Relaxed point defects in AlSi2Ti3Ru6 (Fddd)

Each is one defect in a periodic cell, named by the atoms that it adds and removes. Nearby atoms may have rearranged, and its site needn't be the most stable one. Unless it was free, the lattice is the bulk crystal's, which may come from another functional.

One Ti vacancy (Al8Ru48Si16Ti23), relaxed in r2SCAN:
95
Lattice="0 8.4733 0 -11.9863 0 0 0 -12.71 12.7095" pbc="T T T"
Ru -10.466 0.005 0.012
Ru -7.498 0.006 0.006
Ru -4.503 -0.003 0.008
Si -9.021 2.118 0.047
Ti -6.001 2.121 -0.001
Si -2.997 2.117 0.005
Ti -0.012 2.116 0.017
Ru -10.504 4.231 0.011
Ru -7.538 4.231 0.007
Ru -4.463 4.239 0.006
Si -3.007 6.355 0.001
Ru -1.534 8.462 0.002
Ru -7.505 -2.091 2.112
Ru -4.473 -2.091 2.111
Al -11.982 0.002 2.115
Ti -9.003 0.008 2.139
Si -5.989 -0.007 2.116
Ti -2.976 0.012 2.132
Ru -7.499 2.094 2.114
Ru -4.488 2.092 2.108
Ru -1.534 2.148 2.09
Si -11.98 4.247 2.107
Ti -8.996 4.235 2.139
Al -5.989 4.243 2.114
Ti -2.986 4.229 2.124
Ru -10.466 6.334 2.105
Ru -1.466 6.327 2.104
Ru -10.594 2.164 2.228
Ru -10.488 -4.175 4.247
Ti -11.961 -2.115 4.234
Si -8.983 -2.119 4.231
Ti -5.974 -2.119 4.232
Al -2.933 -2.118 4.237
Ru -7.457 -0.028 4.242
Ru -4.484 0.032 4.242
Al -8.981 2.12 4.233
Ti -5.984 2.119 4.231
Si -3.006 2.118 4.237
Ru -1.342 4.049 4.238
Ru -7.474 -4.207 4.255
Ru -10.47 -0.06 4.263
Ru -1.377 0.177 4.275
Ru -4.465 4.202 4.251
Ru -10.66 2.112 6.194
Ti -8.998 -4.244 6.336
Ti -2.981 -4.249 6.347
Ru -4.504 -2.119 6.343
Ti -8.994 0.003 6.339
Ru -7.468 2.117 6.336
Ru -4.499 -6.355 6.357
Ru -1.528 -6.356 6.385
Si -5.988 -4.228 6.356
Si -0.001 -4.225 6.373
Ru -10.471 -2.119 6.365
Ru -7.498 -2.119 6.355
Ru -1.444 -2.121 6.353
Si -5.989 -0.01 6.362
Ti -2.986 0.01 6.35
Si -0.003 -0.015 6.374
Al -9.023 -6.356 8.427
Ru -10.499 -4.217 8.442
Ru -7.509 -0.021 8.446
Ru -4.494 0.023 8.449
Ru -1.489 -8.458 8.473
Ti -6.005 -6.356 8.474
Si -3 -6.355 8.469
Ti -0.012 -6.354 8.461
Ru -4.511 -4.26 8.459
Ru -1.507 -4.255 8.46
Ru -7.491 -4.217 8.457
Si -8.984 -2.12 8.474
Ti -5.994 -2.118 8.48
Al -3.004 -2.12 8.473
Ti 0 -2.122 8.477
Ru -10.516 -0.023 8.455
Ru -10.478 -10.566 10.602
Ru -1.496 -10.565 10.618
Ti -8.991 -8.472 10.587
Al -6.002 -8.473 10.592
Ti -3.007 -8.475 10.59
Si -0.006 -8.473 10.59
Ru -10.497 -6.383 10.6
Ru -1.514 -6.381 10.588
Ru -7.499 -6.328 10.604
Ru -4.487 -6.329 10.594
Ti -8.996 -4.239 10.587
Si -6.001 -4.237 10.588
Ti -3 -4.235 10.591
Al -0.004 -4.237 10.594
Ru -7.513 -2.145 10.594
Ru -4.503 -2.146 10.611
Ru -1.496 -8.464 12.708
Ti -11.984 -6.355 12.708
Si -8.986 -6.353 12.706
Ti -5.998 -6.356 12.705
